Monoclinic MgTl2SiTe3Se from first principles

This crystal was built from MgTl2SiTe4 (I-42m; itself a constructed crystal) by replacing 25% of the Te by Se in an ordered pattern.

We optimised the atoms and lattice with plane-wave r2SCAN in VASP, keeping the symmetry. For comparison we relaxed it with the hybrid HSE06 (VASP) and PBEsol (VASP).

Computing times, on virtual CPUs of a shared Intel Xeon server
Method | k-points | One run
r2SCAN (VASP) | 4×4×4 | not given
PBEsol (VASP) | 4×4×4 | not given
TASK (GPAW) | 4×4×4 | 5.2 min on 2 CPUs
HSE06 (VASP) | 2×2×2 | not given
HSEsol (VASP) | 3×3×3 | not given
One run is the wall time to compute the 8-atom cell from scratch, at fixed geometry with those k-points, plus any analysis of its bands, orbitals and charges, which differs between methods. Semilocal runs correct the energies, forces and stresses of HSE06 (VASP) and HSEsol (VASP) for a coarse k-mesh, and a single run's time leaves them out.

Spin-orbit coupling is left out of the properties listed below, though the crystal holds Te and Tl. The HSE06 k-mesh is coarse, which can put its gap about 0.1 eV off.

The crystal is monoclinic (Cm). Its primitive cell in JSON:
{"lattice_angstrom": [[-4.2921, 4.2864, 3.4388], [4.2864, -4.2921, 3.4388], [4.2614, 4.2614, -3.4458]], "species": ["Mg", "Si", "Se", "Te", "Te", "Te", "Tl", "Tl"], "fractional": [[0.9965, 0.9965, 0.0176], [0.5029, 0.5029, 0.9997], [0.8583, 0.8583, 0.3023], [0.4421, 0.1115, 0.0012], [0.5488, 0.5488, 0.6596], [0.1115, 0.4421, 0.0012], [0.9991, 0.5408, 0.5091], [0.5408, 0.9991, 0.5091]]}

Band gap (eV): r2SCAN gives 0.98, HSE06 gives 1.20, PBEsol gives 0.39
Formation energy (eV/atom): r2SCAN gives −0.558, HSE06 gives −0.544, PBEsol gives −0.421
Volume per atom (Å³): r2SCAN gives 31.41, HSE06 gives 31.46, PBEsol gives 29.23
Bulk modulus (GPa): r2SCAN gives 22, HSE06 gives 18, PBEsol gives 26

In r2SCAN the gap is direct; the valence edge is mainly Te p and Tl s; the conduction edge is mainly Tl p. TASK in the program GPAW disagrees on the band gap, giving 1.65 eV.

At 0 K, PBEsol finds no imaginary vibration at the zone centre. Its r2SCAN energy of mixing from MgTl2SiTe4 and MgTl2SiSe4 in the I-42m structure is +4 meV/atom.